Relaxed structures from a DFT study of these cases:
- Sb in place of one Pd atom in the top plane of the Pd(111) surface
- Sb in place of one Pd atom 2.3 Å below the Pd(111) surface
- Sb in place of one Pd atom 4.5 Å below the Pd(111) surface

They can include metastable forms, forms that only their symmetry keeps from distorting, and reference structures, such as a clean host or a free molecule. Many lattices were held, and may come from another functional. Learned potentials proposed many of the starting structures, and made any amorphous part.

A slab (53 Pd and 1 Sb atoms), relaxed in rev-vdW-DF2 with the first 18 atoms held:
54
Lattice="8.2915 0 0 -4.1457 7.1806 0 0 0 24.8" pbc="T T F"
Pd 0 1.596 5.5
Pd 2.764 1.596 5.5
Pd 5.528 1.596 5.5
Pd -1.382 3.989 5.5
Pd 1.382 3.989 5.5
Pd 4.146 3.989 5.5
Pd -2.764 6.383 5.5
Pd 0 6.383 5.5
Pd 2.764 6.383 5.5
Pd 1.382 0.798 7.757
Pd 4.146 0.798 7.757
Pd 6.91 0.798 7.757
Pd 0 3.191 7.757
Pd 2.764 3.191 7.757
Pd 5.528 3.191 7.757
Pd -1.382 5.585 7.757
Pd 1.382 5.585 7.757
Pd 4.146 5.585 7.757
Pd 0 0 10.005
Pd 2.764 0.001 10.003
Pd 5.527 0.001 10.003
Pd -1.383 2.394 10.003
Pd 1.383 2.394 10.003
Pd 4.146 2.394 10.006
Pd -2.764 4.787 10.003
Pd 0 4.787 9.985
Pd 2.764 4.787 10.003
Pd -1.38 3.991 12.249
Pd 1.38 3.991 12.249
Pd 0 6.381 12.25
Pd 0 1.598 12.255
Pd 2.765 1.597 12.261
Pd 5.527 1.597 12.261
Pd 4.146 3.988 12.261
Pd -2.762 6.382 12.254
Pd 2.762 6.382 12.254
Pd 1.378 0.796 14.508
Pd 4.146 0.792 14.52
Pd 6.914 0.796 14.508
Pd 0 3.189 14.511
Pd 2.759 3.195 14.52
Pd 5.533 3.195 14.52
Pd -1.384 5.586 14.511
Pd 1.384 5.586 14.511
Pd 4.146 5.589 14.508
Pd -0.001 0 16.761
Pd -1.378 2.392 16.799
Pd 1.378 2.392 16.799
Sb 4.146 2.394 16.78
Pd -2.763 4.792 16.799
Pd 0 4.786 16.766
Pd 2.763 4.792 16.799
Pd -1.386 7.178 16.799
Pd 1.385 7.178 16.799

A slab (53 Pd and 1 Sb atoms), relaxed in rev-vdW-DF2 with the first 18 atoms held:
54
Lattice="8.2915 0 0 -4.1457 7.1806 0 0 0 24.8" pbc="T T F"
Pd 0 1.596 5.5
Pd 2.764 1.596 5.5
Pd 5.528 1.596 5.5
Pd -1.382 3.989 5.5
Pd 1.382 3.989 5.5
Pd 4.146 3.989 5.5
Pd -2.764 6.383 5.5
Pd 0 6.383 5.5
Pd 2.764 6.383 5.5
Pd 1.382 0.798 7.757
Pd 4.146 0.798 7.757
Pd 6.91 0.798 7.757
Pd 0 3.191 7.757
Pd 2.764 3.191 7.757
Pd 5.528 3.191 7.757
Pd -1.382 5.585 7.757
Pd 1.382 5.585 7.757
Pd 4.146 5.585 7.757
Pd -0.001 0.001 10.004
Pd 2.764 0 10.006
Pd 5.527 0 10.006
Pd -1.381 2.394 10.002
Pd 1.38 2.394 10.002
Pd 4.145 2.393 10.006
Pd -2.763 4.786 10.004
Pd -0.001 4.785 10.002
Pd 2.762 4.786 10.004
Pd 0 1.597 12.261
Pd 2.764 1.595 12.263
Pd 5.528 1.595 12.264
Pd -1.379 3.986 12.261
Pd 1.379 3.986 12.261
Pd 4.146 3.993 12.258
Pd -2.768 6.379 12.258
Pd 0 6.382 12.264
Pd 2.768 6.379 12.258
Pd 1.38 0.793 14.526
Pd 6.914 0.793 14.527
Pd 0.001 3.189 14.525
Pd 2.765 3.193 14.527
Pd 5.528 3.193 14.527
Pd -1.385 5.581 14.527
Pd 1.386 5.581 14.527
Pd 4.146 5.582 14.512
Sb 4.148 0.794 14.607
Pd -1.378 2.392 16.805
Pd 1.38 2.391 16.805
Pd 4.147 2.396 16.84
Pd 0.001 4.781 16.805
Pd 2.767 4.785 16.79
Pd 5.525 4.785 16.789
Pd -1.385 7.175 16.839
Pd 1.388 7.175 16.84
Pd 4.147 7.173 16.79

A slab (53 Pd and 1 Sb atoms), relaxed in rev-vdW-DF2 with the first 18 atoms held:
54
Lattice="8.2915 0 0 -4.1457 7.1806 0 0 0 24.8" pbc="T T F"
Pd 0 1.596 5.5
Pd 2.764 1.596 5.5
Pd 5.528 1.596 5.5
Pd -1.382 3.989 5.5
Pd 1.382 3.989 5.5
Pd 4.146 3.989 5.5
Pd -2.764 6.383 5.5
Pd 0 6.383 5.5
Pd 2.764 6.383 5.5
Pd 1.382 0.798 7.757
Pd 4.146 0.798 7.757
Pd 6.91 0.798 7.757
Pd 0 3.191 7.757
Pd 2.764 3.191 7.757
Pd 5.528 3.191 7.757
Pd -1.382 5.585 7.757
Pd 1.382 5.585 7.757
Pd 4.146 5.585 7.757
Pd 0 0.002 10.011
Pd 2.761 0.002 10.007
Pd 5.53 0.002 10.007
Pd -1.381 2.393 10.011
Pd 1.381 2.393 10.011
Pd 4.146 2.4 10.009
Pd 0 4.784 10.007
Pd 2.769 4.785 10.009
Pd 5.522 4.785 10.009
Pd 0 1.597 12.277
Pd 2.759 1.602 12.28
Pd 5.532 1.602 12.28
Pd -1.385 3.984 12.28
Pd 1.384 3.984 12.28
Pd 4.145 3.99 12.277
Pd -2.771 6.385 12.28
Sb -0.001 6.384 12.292
Pd 2.77 6.385 12.28
Pd 1.375 0.803 14.547
Pd 6.915 0.803 14.547
Pd -0.001 3.186 14.547
Pd 2.767 3.195 14.543
Pd 5.523 3.195 14.543
Pd 4.145 5.582 14.543
Pd 4.145 0.809 14.551
Pd -1.391 5.582 14.551
Pd 1.389 5.582 14.55
Pd 2.762 0.002 16.812
Pd 5.525 0.002 16.812
Pd 1.383 2.398 16.811
Pd 4.144 2.402 16.822
Pd 6.905 2.398 16.811
Pd -0.002 4.79 16.812
Pd 2.767 4.786 16.822
Pd 5.52 4.786 16.822
Pd 4.144 7.179 16.811
